Relaxed structures: amorphous SiO2/HfO2 with an oxide layer of 75% Ba and 25% Be

Each slab has the added oxide between SiO2 below and HfO2 above. Learned potentials melted, quenched and relaxed it. DFT then relaxed only its middle, for up to 12 steps.

A slab (Ba6Be2Hf24O104Si24), relaxed in r2SCAN:
160
Lattice="10.5 0 0 0 10.5 0 0 0 29" pbc="T T F"
O 7.549 8.555 5.104
O 10.416 8.448 5.241
O 9.002 6.321 5.286
O 5.518 10.246 5.449
O 6.22 2.295 5.636
Si 8.935 7.883 5.646
O 3.552 1.296 5.746
O 8.865 1.651 5.829
O 2.024 6.709 5.898
O 2.268 9.375 5.858
O 0.997 1.225 5.974
O 0.493 4.634 6.044
Si 5.123 1.172 6.126
O 8.237 4.099 6.096
Si 1.264 8.144 6.145
Si 6.49 9.203 6.183
Si 7.66 2.62 6.348
Si 9.44 5.14 6.314
Si 2.34 0.419 6.38
Si 10.136 1.412 6.799
Si 1.809 5.321 6.765
O 5.609 8.139 7.039
O 3.163 4.462 7.067
O 7.305 10.165 7.231
O 8.773 8.165 7.254
O 9.89 0.076 7.677
O 0.75 8.021 7.694
O 5.156 1.197 7.764
O 10.246 2.674 7.828
O 9.471 5.821 7.792
O 2.434 0.303 7.99
O 7.465 2.416 7.952
Si 8.641 9.618 7.956
O 1.423 5.681 8.318
O 5.323 3.706 8.464
Si 4.047 4.688 8.459
O 4.529 6.225 8.47
Si 0.167 6.698 8.49
Si 5.025 7.752 8.515
Si 6.013 2.256 8.661
O 3.753 8.69 8.931
Si 2.862 9.986 9.303
Si 10.122 3.153 9.485
O 6.242 7.762 9.515
O 8.452 9.296 9.533
O 3.375 4.378 9.879
O 10.308 7.023 9.982
O 6.258 1.589 10.122
O 1.115 3.174 10.13
O 9.385 4.556 10.063
O 3.803 0.44 10.216
O 9.341 1.944 10.234
O 1.56 9.668 10.2
Si 7.418 8.375 10.392
Si 9.399 6.014 10.898
Si 2.362 3.772 10.991
O 8.053 7.035 11.077
O 6.617 9.469 11.306
Si 6.458 0.597 11.405
Si 3.621 0.963 11.732
O 3.192 2.514 11.716
Si 9.34 1.485 11.792
Si 1.187 9.788 11.794
O 10.427 0.315 12.003
O 7.824 0.996 12.149
O 2.199 4.776 12.194
O 10.041 5.961 12.339
O 5.142 0.835 12.378
O 0.903 8.381 12.412
O 2.51 0.053 12.482
O 9.569 2.717 12.824
O 7.386 4.427 12.972
Ba 4.804 5.037 12.97
Be 0.532 7.014 12.951
Si 8.355 3.425 13.761
Ba 8.347 6.662 14.462
O 0.556 6.814 14.467
Ba 1.268 3.848 14.563
O 7.635 2.331 14.718
O 9.169 4.222 14.957
O 3.455 6.782 15.114
O 6.117 7.671 15.13
Ba 6.053 0.335 15.292
O 4.616 4.377 15.351
O 3.788 1.647 15.692
Hf 1.741 7.106 15.941
Hf 5.176 6.273 16.123
O 0.859 1.732 16.188
Be 4.563 3.085 16.251
O 7.081 5.416 16.411
O 1.93 9.115 16.423
Hf 2.358 0.564 16.489
Hf 7.831 3.553 16.555
O 6.037 2.504 16.653
O 1.559 5.228 16.666
O 9.63 3.813 17.703
O 0.277 7.178 17.72
O 8.322 1.843 17.848
O 10.038 10.332 17.82
Hf 10.441 1.801 18.039
O 4.121 3.412 17.988
O 4.725 6.912 17.955
O 5.176 0.289 18.264
Hf 0.53 5.165 18.402
O 2.139 0.567 18.461
Hf 5.742 2.28 18.646
O 7.016 4.033 18.638
Hf 0.647 8.923 18.604
O 1.376 3.265 18.854
O 2.497 8.664 19.394
O 2.196 5.636 19.493
Ba 7.245 6.443 19.473
Ba 7.868 10.171 19.459
Hf 3.747 10.367 19.617
Hf 8.5 3.227 19.749
Hf 3.136 3.745 19.661
Hf 3.697 7.011 19.655
O 9.611 5.086 20.011
O 9.918 1.794 20.055
O 4.224 1.871 20.127
O 9.992 8.721 20.126
O 6.997 1.92 20.177
O 4.67 5.243 20.199
O 4.898 8.706 20.184
O 3.385 3.499 21.809
O 8.638 3.503 21.799
O 3.387 6.996 21.808
O 8.638 6.995 21.798
O 3.39 10.496 21.806
O 8.641 10.495 21.798
O 0.665 3.491 22
O 5.912 3.495 22.003
O 0.665 6.991 22.003
O 5.914 6.994 22.004
O 0.668 10.492 21.997
O 5.915 10.494 21.999
Hf 4.803 1.744 22.292
Hf 10.055 1.74 22.282
Hf 4.8 5.245 22.294
Hf 10.052 5.242 22.285
Hf 4.803 8.745 22.292
Hf 10.055 8.74 22.283
Hf 2.136 3.49 23.393
Hf 7.39 3.494 23.386
Hf 2.137 6.99 23.393
Hf 7.391 6.992 23.387
Hf 2.138 10.49 23.39
Hf 7.391 10.493 23.384
O 0.991 1.739 23.814
O 3.433 1.744 23.764
O 6.246 1.743 23.814
O 8.685 1.746 23.752
O 0.99 5.239 23.815
O 3.431 5.245 23.767
O 6.243 5.244 23.817
O 8.684 5.247 23.759
O 0.991 8.742 23.814
O 3.433 8.743 23.763
O 6.245 8.745 23.815
O 8.685 8.743 23.755

A slab (Ba6Be2Hf24O104Si24), relaxed in r2SCAN:
160
Lattice="10.5 0 0 0 10.5 0 0 0 29" pbc="T T F"
O 6.747 2.186 5.237
O 5.884 4.93 5.151
O 7.482 9.965 5.303
O 4.007 6.961 5.436
O 6.456 7.503 5.449
O 4.28 2.982 5.6
O 2.08 8.963 5.643
O 2.395 1.121 5.719
Si 5.82 3.424 5.807
O 1.711 3.65 5.803
O 1.597 6.34 5.773
Si 5.43 6.338 5.879
Si 7.099 0.85 6.104
Si 2.645 7.499 6.125
Si 7.484 8.54 6.115
Si 2.865 2.581 6.24
O 9.919 5.189 6.223
O 8.898 7.745 6.162
Si 1.023 4.974 6.414
Si 1.762 10.338 6.474
O 0.201 0.15 6.803
O 5.765 0.5 7.003
O 8.332 1.097 7.124
Si 9.241 6.435 7.052
O 6.34 3.605 7.348
O 5.428 6.012 7.494
O 7.943 5.783 7.743
O 2.886 7.628 7.73
O 7.07 8.876 7.663
O 3.097 2.569 7.839
Si 9.657 0.679 7.934
O 2.472 10.2 7.918
O 1.308 4.886 8.016
Si 6.574 5.019 8.131
O 10.321 6.966 8.173
Si 6.027 9.979 8.254
O 10.076 2.051 8.728
Si 3.154 8.936 8.652
O 4.735 9.194 8.782
Si 0.502 5.771 9.101
O 9.267 10.14 9.115
Si 3.182 2.754 9.44
O 6.32 0.419 9.542
O 6.666 4.686 9.692
O 10.103 4.565 9.753
Si 0.121 3.007 9.902
O 3.843 1.382 10.037
O 1.696 2.746 10.034
O 3.844 4.122 10.025
O 2.612 8.697 10.144
O 1.173 6.506 10.364
Si 5.319 0.994 10.717
Si 8.83 10.04 10.755
Si 6.49 3.928 11.127
Si 2.312 7.424 11.137
O 7.838 8.822 11.122
O 8.132 0.987 11.225
O 5.803 2.476 11.18
O 3.677 6.536 11.195
O 10.21 2.516 11.376
Si 3.891 4.905 11.508
O 10.226 9.855 11.537
O 7.907 3.649 11.856
O 5.51 4.935 11.945
O 5.021 0.072 11.986
Si 8.764 2.246 12.027
Ba 1.829 0.342 12.146
Ba 9.687 7.396 12.39
O 1.797 8.021 12.487
Ba 5.825 8.161 12.505
O 2.969 4.318 12.634
O 8.958 1.838 13.551
O 9.974 5.208 13.723
Ba 6.165 1.542 14.17
O 0.803 0.933 14.552
Be 10.034 1.878 14.604
O 7.837 7.103 14.599
O 7.209 9.82 14.628
O 7.041 4.214 14.702
Ba 1.674 4.406 14.886
Hf 8.729 5.365 15.123
O 4.841 8.409 15.612
O 9.964 2.919 15.736
Si 1.887 0.873 15.807
O 2.879 2.13 15.838
Hf 6.787 8.475 15.846
O 2.54 9.872 15.877
Si 6.194 4.259 16.06
O 5.41 2.859 16.22
O 5.122 5.476 16.208
O 10.083 6.165 16.368
Ba 10.241 8.951 16.471
O 0.885 0.925 17.154
O 7.434 4.362 17.166
O 8.031 7.871 17.339
Hf 4.018 9.2 17.29
O 8.499 0.694 17.374
O 2.75 7.509 17.494
O 2.714 4.244 17.563
O 6.012 9.852 17.561
Hf 9.803 2.22 17.694
Hf 4.093 2.556 17.764
Be 10.208 5.633 17.772
O 3.492 0.613 17.929
Hf 4.09 5.901 17.882
O 10.297 4.128 18.04
O 5.292 7.448 18.417
O 5.104 4.41 18.726
Hf 7.171 0.53 18.825
O 5.849 2.056 18.784
O 0.65 9.35 18.863
O 0.423 6.197 19.009
Hf 1.816 0.531 19.134
Hf 6.985 3.926 19.127
Hf 7.171 7.584 19.078
Hf 1.495 4.113 19.21
Hf 1.696 7.693 19.244
O 0.567 2.162 19.307
O 8.32 2.368 19.438
O 2.996 2.499 19.6
O 7.903 5.773 19.573
O 3.108 9.283 19.614
O 2.927 5.844 19.663
O 7.996 9.337 19.672
O 1.79 0.596 21.276
O 7.041 0.594 21.278
O 1.786 4.084 21.287
O 7.037 4.083 21.28
O 1.788 7.582 21.276
O 7.039 7.584 21.274
O 4.315 0.587 21.467
O 9.565 0.59 21.475
O 4.311 4.083 21.48
O 9.562 4.087 21.483
O 4.311 7.58 21.465
O 9.562 7.588 21.471
Hf 3.195 2.334 21.766
Hf 8.447 2.337 21.768
Hf 3.194 5.831 21.765
Hf 8.447 5.836 21.763
Hf 3.199 9.334 21.753
Hf 8.449 9.338 21.762
Hf 0.534 0.588 22.861
Hf 5.781 0.583 22.858
Hf 0.53 4.086 22.87
Hf 5.782 4.081 22.863
Hf 0.531 7.587 22.858
Hf 5.779 7.581 22.853
O 1.823 2.333 23.24
O 7.07 2.335 23.238
O 1.821 5.838 23.237
O 7.07 5.835 23.23
O 1.822 9.338 23.221
O 7.07 9.335 23.225
O 4.631 2.329 23.292
O 9.883 2.336 23.297
O 4.632 5.836 23.289
O 9.881 5.842 23.291
O 4.632 9.331 23.279
O 9.883 9.337 23.29

A slab (Ba6Be2Hf24O104Si24), relaxed in r2SCAN:
160
Lattice="10.5 0 0 0 10.5 0 0 0 29" pbc="T T F"
O 0.84 8.941 5.111
O 9.098 7.178 5.353
O 5.346 7.885 5.43
O 3.725 9.862 5.374
O 8.989 4.465 5.615
O 6.382 10.398 5.565
O 1.665 0.791 5.678
O 8.192 1.866 5.771
O 2.261 3.598 5.842
O 4.191 5.452 5.806
O 6.791 5.821 5.831
Si 2.143 9.735 5.815
Si 9.937 8.491 5.89
Si 5.168 9.394 5.998
O 8.937 9.77 5.979
Si 8.383 5.905 6.1
Si 5.375 6.476 6.229
Si 7.77 0.373 6.279
Si 1.586 2.216 6.44
Si 9.028 3.075 6.467
O 0.037 2.566 6.646
Si 2.922 4.879 6.634
O 1.899 6.135 6.873
O 2.336 8.826 7.176
O 10.449 7.977 7.344
O 5.347 9.317 7.626
O 8.534 5.994 7.725
Si 1.474 7.513 7.653
O 2.355 1.893 7.826
O 5.153 6.781 7.826
O 7.542 0.557 7.874
O 8.458 3.424 7.965
O 3.437 4.273 8.065
Si 5.214 8.133 8.741
Si 8.52 4.809 8.835
Si 2.932 2.97 8.88
O 1.753 7.173 9.192
Si 6.986 10.354 9.271
O 6.678 8.685 9.429
O 9.962 4.806 9.621
O 5.551 0.484 9.698
O 4.09 2.579 9.893
O 1.689 3.398 9.86
O 7.329 5.036 9.864
O 4.19 7.971 9.919
O 7.997 0.287 10.444
Si 2.633 7.807 10.383
Si 0.238 3.712 10.526
Si 5.261 1.749 10.646
O 9.766 2.42 10.617
O 2.139 9.319 10.595
O 6.532 2.669 10.889
Be 6.553 4.217 10.9
O 10.337 10.421 11.022
Si 9.187 1.035 11.285
O 2.624 6.932 11.708
Si 1.206 10.019 11.711
Ba 7.306 7.173 11.757
O 0.611 4.268 12.036
O 2 0.891 12.136
O 4.662 1.331 12.104
O 5.988 4.851 12.149
O 9.519 6.409 12.399
Ba 3.541 4.572 12.648
O 8.891 1.298 12.84
Si 3.41 0.776 13.008
O 1.005 9.081 12.999
Si 10.485 5.415 13.115
O 3.614 9.722 13.439
Hf 2.548 7.904 13.605
Ba 7.141 3.053 13.701
O 4.334 6.848 13.876
O 1.297 6.056 13.958
O 6.695 8.215 14.074
O 3.164 1.791 14.225
O 9.857 4.566 14.38
Ba 0.509 1.812 14.538
Si 5.613 7.309 14.8
O 6.38 5.955 15.364
O 6.15 1.1 15.625
O 2.364 8.145 15.553
Ba 8.029 9.607 15.815
Hf 0.493 5.367 16.026
O 4.93 7.993 16.124
Ba 3.772 0.051 16.189
O 6.14 3.611 16.171
Be 1.013 8.585 16.211
O 0.554 10.097 16.249
O 0.507 3.431 16.506
O 2.38 5.574 16.606
O 0.061 7.361 16.556
Si 6.341 5.12 16.756
Si 6.013 2.117 16.878
Hf 3.496 7.051 17.133
O 4.634 1.984 17.692
O 7.649 5.213 17.674
O 5.049 5.551 17.654
O 7.308 1.951 17.811
O 7.104 8.647 17.785
O 1.945 1.62 18.012
O 2.052 8.613 17.953
O 10.468 5.293 18.198
Hf 0.649 0.029 18.251
Hf 0.483 3.224 18.536
O 9.822 1.437 18.596
Hf 0.254 7.269 18.692
O 9.74 9.129 18.699
O 3.972 7.153 19.172
O 4.127 0.001 19.461
Hf 3.395 1.944 19.465
Hf 7.863 8.654 19.477
Hf 8.062 1.91 19.601
Hf 8.341 5.189 19.567
O 9.409 3.521 19.789
O 4.298 3.679 19.766
Hf 4.954 5.455 19.794
O 9.165 6.991 19.809
Hf 3.06 8.908 19.767
O 1.744 3.255 20.029
O 7.307 0.056 20.081
O 6.903 3.709 20.082
O 6.674 6.722 20.077
O 1.556 7.252 20.137
O 1.563 10.332 20.076
O 8.19 1.776 21.742
O 2.943 5.271 21.749
O 8.193 5.263 21.741
O 2.939 8.768 21.75
O 8.188 8.764 21.741
O 2.941 1.765 21.75
O 0.416 1.77 21.936
O 5.664 1.77 21.936
O 0.419 5.271 21.941
O 5.666 5.268 21.934
O 0.413 8.77 21.936
O 5.662 8.77 21.937
Hf 1.533 0.019 22.232
Hf 6.779 0.019 22.225
Hf 1.536 3.519 22.232
Hf 6.787 3.519 22.227
Hf 1.535 7.02 22.234
Hf 6.782 7.019 22.224
Hf 4.201 1.767 23.332
Hf 9.448 1.769 23.326
Hf 4.203 5.267 23.33
Hf 9.448 5.266 23.328
Hf 4.198 8.767 23.333
Hf 9.446 8.767 23.325
O 2.907 0.018 23.704
O 8.156 0.02 23.69
O 2.912 3.52 23.702
O 8.159 3.521 23.703
O 2.909 7.02 23.705
O 8.157 7.016 23.694
O 0.096 0.018 23.754
O 5.349 0.019 23.757
O 0.101 3.517 23.756
O 5.354 3.518 23.755
O 0.098 7.02 23.757
O 5.352 7.017 23.753

A slab (Ba6Be2Hf24O104Si24), relaxed in r2SCAN:
160
Lattice="10.5 0 0 0 10.5 0 0 0 29" pbc="T T F"
O 9.739 0.756 5.129
O 1.187 9.284 5.258
O 8.251 6.157 5.54
O 9.006 8.667 5.457
O 8.738 3.546 5.556
Si 10.173 9.781 5.715
O 2.245 6.961 5.915
O 3.973 8.956 5.858
O 6.047 0.08 5.974
Si 9.345 2.083 6.039
O 5.645 2.652 6.065
O 3.972 4.904 6.064
O 6.487 8.022 6.127
Si 2.411 8.58 6.13
Si 8.047 7.609 6.254
Si 8.325 4.835 6.477
Si 5.438 9.182 6.533
O 3.032 2.526 6.583
O 0.265 2.458 6.705
Si 4.377 3.445 6.697
Si 6.451 1.424 6.777
Si 2.793 5.747 6.844
O 8.058 1.578 6.9
Si 1.647 2.975 7.338
O 1.712 4.614 7.315
O 6.914 4.845 7.324
O 10.213 9.863 7.336
O 9.506 5.06 7.59
O 2.159 9.079 7.666
O 8.411 7.379 7.862
O 3.34 6.514 8.156
O 5.422 9.258 8.176
O 5.941 1.275 8.31
O 4.755 3.789 8.257
O 0.404 7.352 8.259
Si 0.667 8.96 8.28
Si 9.608 6.411 8.488
Si 6.05 4.673 8.705
O 1.731 2.239 8.767
Si 4.595 7.438 8.779
O 5.709 6.274 9.019
O 3.746 1.185 9.617
Si 5.312 1.079 9.791
O 0.417 9.4 9.777
O 6.912 4.114 9.922
O 9.422 6.22 10.067
O 4.1 8.07 10.145
Si 2.455 1.948 10.164
O 9.572 3.615 10.424
O 5.707 10.204 10.579
O 9.627 0.814 10.9
O 5.593 2.214 10.921
Ba 8.386 8.884 10.857
Be 0.435 10.381 10.978
O 1.817 0.789 11.121
O 2.417 3.24 11.123
Si 9.697 5.064 11.196
Si 6.655 3.34 11.341
Si 4.797 9.004 11.276
Si 9.452 2.304 11.419
O 0.69 5.1 11.809
O 7.904 2.474 11.942
O 5.926 8.144 12.023
O 3.564 9.537 12.135
O 8.587 5.381 12.313
Si 1.41 3.709 12.364
O 0.781 9.643 12.438
O 0.096 2.658 12.537
O 6.178 4.39 12.457
Si 2.21 10.375 12.512
O 8.113 8.914 13.298
Si 7.348 5.157 13.421
Si 6.668 8.238 13.573
O 2.073 3.8 13.766
O 2.572 0.589 13.857
O 6.829 6.621 13.866
O 5.724 9.169 14.436
Ba 6.473 1.363 14.529
O 7.756 4.162 14.552
Be 2.763 1.377 15.204
Ba 10.089 9.988 15.151
Ba 10.149 3.708 15.426
Ba 3.681 4.526 15.561
Ba 3.496 8.788 15.602
O 4.24 1.605 15.709
O 8.546 1.327 15.832
O 1.494 6.262 15.85
O 1.403 1.409 15.946
O 4.635 6.777 16.174
O 6.509 2.636 17.562
O 6.505 0.133 17.676
O 10.073 0.078 17.729
O 10.119 2.612 17.721
O 3 2.741 17.741
O 9.917 5.263 17.711
Hf 1.26 6.449 17.726
O 3.13 0.136 17.763
Hf 8.265 1.441 17.827
O 6.805 7.856 17.751
Hf 4.772 1.505 17.903
O 6.713 5.337 17.855
O 3.159 5.444 17.925
O 10.1 7.817 17.949
Hf 1.329 1.426 17.99
Hf 5.09 6.573 18.03
O 2.274 8.107 18.172
Hf 8.374 6.662 18.314
Hf 6.578 9.305 19.214
Hf 6.559 3.919 19.292
Hf 10.075 3.946 19.315
Hf 3.052 4.024 19.345
O 4.802 8.179 19.255
Hf 3.168 9.408 19.334
Hf 9.942 9.353 19.298
O 8.296 2.846 19.418
O 4.81 2.842 19.465
O 8.317 0.14 19.646
O 1.307 2.803 19.58
O 4.863 0.185 19.718
O 1.249 5.384 19.715
O 8.303 8.126 19.716
O 1.297 10.427 19.716
O 4.893 5.351 19.797
O 8.364 5.365 19.84
O 3.081 4.211 21.433
O 6.569 4.208 21.436
O 10.056 4.21 21.431
O 3.091 9.463 21.426
O 6.581 9.46 21.431
O 10.071 9.461 21.429
O 3.076 1.49 21.62
O 6.575 1.49 21.629
O 10.072 1.489 21.622
O 3.079 6.738 21.63
O 6.575 6.739 21.635
O 10.073 6.736 21.629
Hf 1.325 0.379 21.906
Hf 4.827 0.375 21.91
Hf 8.323 0.375 21.912
Hf 1.324 5.63 21.913
Hf 4.827 5.625 21.922
Hf 8.321 5.624 21.919
Hf 3.073 2.961 23.015
Hf 6.571 2.962 23.021
Hf 10.068 2.962 23.014
Hf 3.082 8.216 23.014
Hf 6.579 8.216 23.021
Hf 10.077 8.214 23.015
O 1.322 1.821 23.432
O 4.819 1.815 23.437
O 8.324 1.816 23.439
O 1.315 4.26 23.381
O 4.821 4.258 23.399
O 8.315 4.259 23.397
O 1.328 7.074 23.438
O 4.826 7.07 23.446
O 8.33 7.068 23.443
O 1.332 9.514 23.378
O 4.832 9.512 23.389
O 8.328 9.511 23.392

A slab (Ba6Be2Hf24O104Si24), relaxed in r2SCAN:
160
Lattice="10.5 0 0 0 10.5 0 0 0 29" pbc="T T F"
O 8.508 2.124 5.34
O 0.157 7.94 5.307
O 2.84 7.321 5.39
O 8 7.351 5.351
O 0.565 1.267 5.494
O 2.162 9.77 5.504
O 5.884 2.443 5.579
O 5.411 6.386 5.555
O 3.276 1.653 5.71
O 7.429 4.682 5.708
O 9.048 9.944 5.705
Si 1.643 8.293 5.887
Si 9.534 1 5.973
Si 7.337 3.072 6.013
Si 6.974 6.236 6.026
Si 9.2 8.319 5.957
Si 1.981 0.748 6.12
Si 3.934 6.487 6.249
Si 4.66 1.943 6.529
O 3.195 5.057 6.474
O 4.979 0.571 7.345
O 1.437 8.235 7.484
O 9.583 1.3 7.576
O 7.467 2.858 7.621
O 4.41 3.12 7.618
O 7.012 6.582 7.628
O 9.196 7.953 7.559
O 4.149 7.168 7.691
O 1.915 0.639 7.765
Si 3.121 4.091 7.762
O 1.792 3.168 7.894
O 7.395 0.229 8.191
Si 8.22 1.629 8.379
Si 5.835 0.018 8.598
Si 8.152 7.243 8.588
O 5.585 8.953 8.711
Si 1.863 1.843 8.857
Si 4.331 8.07 8.979
Si 1.625 8.309 9.052
O 3.275 4.827 9.215
O 3.066 9.029 9.343
O 8.864 6.123 9.52
O 7.728 8.411 9.586
O 0.405 9.103 9.667
O 8.481 2.283 9.832
O 1.774 6.854 9.763
O 5.643 0.879 9.889
O 0.62 1.244 9.883
O 3.021 1.91 9.994
O 4.402 7.029 10.237
Si 3.078 6.022 10.272
Si 0.142 10.362 10.627
Si 8.682 5.923 11.121
Si 7.933 8.886 11.104
O 9.096 10.082 11.11
Si 8.09 2.959 11.255
O 7.704 4.59 11.287
Be 6.041 0.765 11.365
Si 3.476 1.841 11.563
O 6.697 9.672 11.748
O 8.194 7.365 11.787
O 6.979 2.033 11.949
O 10.053 5.504 11.863
O 2.96 5.736 11.852
O 3.855 3.352 12.023
O 0.931 10.037 12.019
O 4.584 0.8 12.093
O 9.495 2.931 12.147
O 2.286 1.541 12.659
Ba 4.5 8.646 12.775
O 1.376 3.989 12.941
Si 10.277 4.219 12.861
Si 2.945 4.429 12.861
Si 1.488 0.315 13.326
Ba 8.306 0.758 13.82
O 9.655 4.416 14.315
O 3.586 4.647 14.292
O 2.393 9.844 14.279
O 0.397 0.841 14.409
O 5.807 10.13 14.507
Ba 4.625 1.765 14.739
O 5.637 7.255 14.849
O 8.413 8.907 14.773
Ba 7.282 5.025 15.025
O 7.178 2.342 15.614
Hf 6.576 8.767 15.59
Be 9.233 8.262 15.863
O 0.263 8.174 16.096
Hf 1.219 10.19 16.101
Ba 0.158 3.016 16.283
Ba 3.58 6.317 16.282
O 2.388 1.3 16.673
O 8.248 7.671 16.942
O 10.004 0.121 17.101
O 7.869 4.449 17.359
O 5.212 1.216 17.458
O 2.232 3.97 17.524
O 5.794 9.004 17.465
Hf 7.011 2.444 17.573
O 5.218 3.693 17.566
O 2.062 9.182 17.596
Hf 3.605 2.429 17.99
Hf 0.563 7.674 18.073
O 5.279 6.404 18.156
O 9.071 2.458 18.265
Hf 6.947 7.484 18.434
O 10.28 5.856 18.45
O 2.201 6.68 18.501
O 7.322 0.747 18.808
Hf 9.433 0.587 18.978
Hf 8.878 4.491 19.143
Hf 5.486 10.275 19.084
Hf 1.768 4.886 19.238
Hf 5.602 4.817 19.277
O 0.766 1.124 19.353
O 3.683 1.077 19.434
Hf 2.179 10.213 19.367
O 7.405 5.947 19.579
O 0.246 8.928 19.59
O 7.058 3.432 19.694
O 3.675 3.899 19.675
O 0.224 3.762 19.792
O 7.021 8.879 19.768
O 3.85 9.042 19.755
O 1.98 4.878 21.379
O 5.477 4.884 21.377
O 8.978 4.878 21.374
O 1.98 10.126 21.378
O 5.478 10.133 21.375
O 8.975 10.129 21.375
O 1.977 2.349 21.571
O 5.477 2.356 21.569
O 8.979 2.352 21.571
O 1.977 7.599 21.572
O 5.477 7.606 21.575
O 8.978 7.601 21.566
Hf 0.229 3.466 21.86
Hf 3.727 3.469 21.86
Hf 7.228 3.47 21.858
Hf 0.228 8.715 21.857
Hf 3.726 8.718 21.862
Hf 7.228 8.72 21.858
Hf 1.977 0.879 22.962
Hf 5.477 0.883 22.959
Hf 8.976 0.881 22.96
Hf 1.977 6.129 22.964
Hf 5.477 6.133 22.963
Hf 8.977 6.132 22.958
O 0.227 4.836 23.331
O 3.728 4.837 23.335
O 7.228 4.838 23.331
O 0.226 10.085 23.329
O 3.729 10.087 23.335
O 7.228 10.088 23.333
O 0.227 2.027 23.39
O 3.727 2.029 23.386
O 7.226 2.03 23.384
O 0.225 7.278 23.386
O 3.725 7.279 23.39
O 7.23 7.28 23.385

A slab (Ba6Be2Hf24O104Si24), relaxed in r2SCAN:
160
Lattice="10.5 0 0 0 10.5 0 0 0 30" pbc="T T F"
O 2.934 7.616 5.484
O 2.021 5.082 5.638
O 2.283 10.496 5.852
O 10.009 3.853 6.003
O 4.697 5.555 6.042
Si 3.159 6.142 6.168
O 1.854 2.555 6.258
O 7.084 4.106 6.259
Si 1.091 3.98 6.436
Si 2.674 8.983 6.366
O 6.705 0.15 6.617
Si 2.622 1.268 6.836
O 4.266 1.364 6.824
Si 8.585 3.684 6.849
O 9.384 10.019 6.813
Si 6.032 5.204 6.932
O 4.204 9.258 6.944
Si 5.177 0.056 7.223
O 8.49 2.088 7.193
O 6.965 6.523 7.186
O 1.292 8.655 7.198
Si 8.154 0.487 7.344
O 9.471 7.399 7.416
Si 10.236 8.835 7.609
O 2.877 6.383 7.755
O 1.141 4.42 8.002
O 8.774 4.814 8.03
Si 8.352 6.4 8.048
O 2.164 1.002 8.396
O 5.543 4.683 8.406
Si 2.068 5.465 8.819
O 5.476 10.496 8.786
O 8.065 0.122 8.922
O 10.206 9.215 9.189
O 3.221 4.553 9.526
O 8.057 6.61 9.632
Si 4.688 5.224 9.728
O 1.222 6.374 9.782
O 4.431 6.845 9.796
Si 2.296 1.026 9.983
Si 9.063 9.993 10.093
Si 5.012 0.173 10.326
O 3.812 1.302 10.378
O 1.123 0.701 10.892
O 6.353 8.098 10.908
O 4.207 9.347 10.862
Ba 7.861 3.744 11.021
Si 7.807 7.455 11.029
O 5.383 4.862 11.138
Si 4.784 7.825 11.056
O 8.746 8.736 11.057
O 8.862 0.691 11.199
O 6.232 0.76 11.158
Si 1.188 6.235 11.413
O 10.091 6.226 11.638
O 1.722 4.748 11.809
O 1.96 7.437 12.073
Si 7.525 0.745 12.204
O 7.823 6.518 12.362
Be 4.694 5.512 12.459
O 4.431 7.099 12.465
O 7.569 2.15 12.931
Si 9.232 5.864 12.968
O 9.101 4.291 13.114
Si 2.354 4.076 13.188
O 7.289 10.009 13.172
O 2.491 2.508 13.282
Be 2.914 7.406 13.29
O 3.818 4.765 13.398
Ba 1.85 10.494 13.588
O 9.921 6.551 14.261
O 1.391 4.635 14.384
O 2.446 7.892 14.593
O 4.201 0.058 14.836
Ba 4.928 2.569 14.756
O 6.839 4.152 14.839
Si 7.414 10.004 14.816
Hf 8.406 3.071 14.934
O 8.85 9.379 15.143
Si 0.319 5.51 15.228
O 9.958 1.543 15.261
O 6.261 8.953 15.343
O 7.143 1.004 15.419
O 9.707 4.5 15.798
Si 4.86 9.642 15.955
O 1.421 10.091 15.994
O 1.099 6.236 16.394
Hf 10.019 10.434 16.505
Ba 8.122 7.094 16.588
Hf 1.836 8.155 16.551
O 3.935 8.531 16.723
Ba 1.113 2.836 16.805
O 8.111 2.855 16.998
O 10.378 8.519 17.296
O 5.361 10.351 17.348
O 5.178 2.462 17.425
Hf 6.937 1.301 17.683
O 8.227 10.196 17.702
Ba 4.415 5.417 18.333
O 0.088 0.53 18.529
O 7.094 5.378 18.466
O 2.529 7.668 18.504
O 2.662 3.478 18.63
Hf 8.434 3.834 18.821
O 10.405 3.892 18.79
Hf 4.223 9.161 18.846
O 2.852 0.293 18.9
O 5.71 7.789 19.039
Hf 4.119 2.013 19.069
O 8.697 7.443 19.077
Hf 9.387 9.274 19.166
O 7.659 2.116 19.355
O 5.352 0.41 19.851
O 5.247 3.315 20.109
Hf 7.112 6.775 20.056
O 0.633 9.015 20.223
Hf 1.267 0.52 20.323
Hf 1.374 3.931 20.271
Hf 1.714 7.238 20.37
O 2.953 5.54 20.476
O 2.743 2.109 20.691
O 8.146 4.848 20.733
O 3.514 8.621 20.692
O 8.184 9.708 20.691
O 0.388 5.691 20.779
O 0.179 2.175 20.906
Hf 6.572 0.167 21.532
O 5.637 6.008 21.473
Hf 6.432 4.003 21.588
O 8.027 7.273 21.911
O 7.319 2.291 22.01
O 2.46 0.11 22.174
O 5.987 8.801 22.176
O 10.471 0.085 22.298
O 2.095 3.966 22.3
O 2.314 7.225 22.314
Hf 3.671 1.973 22.436
Hf 9.277 1.831 22.589
O 4.719 3.792 22.589
Hf 3.614 5.586 22.614
Hf 9.31 5.653 22.554
O 10.356 7.444 22.552
Hf 3.902 9.01 22.623
O 9.966 3.749 22.793
O 4.898 0.434 22.861
O 7.97 0.246 22.957
Hf 8.973 8.953 22.959
O 7.401 5.166 23.334
Hf 6.527 7.03 23.413
O 4.532 7.177 23.674
Hf 1.278 0.183 23.887
Hf 1.102 3.798 23.994
Hf 1.217 7.336 24.013
O 2.49 2.015 24.099
O 10.486 1.833 24.281
O 2.483 5.441 24.322
O 0.007 5.624 24.334
O 2.571 9.061 24.253
O 7.803 8.156 24.364
O 0.044 9.094 24.438
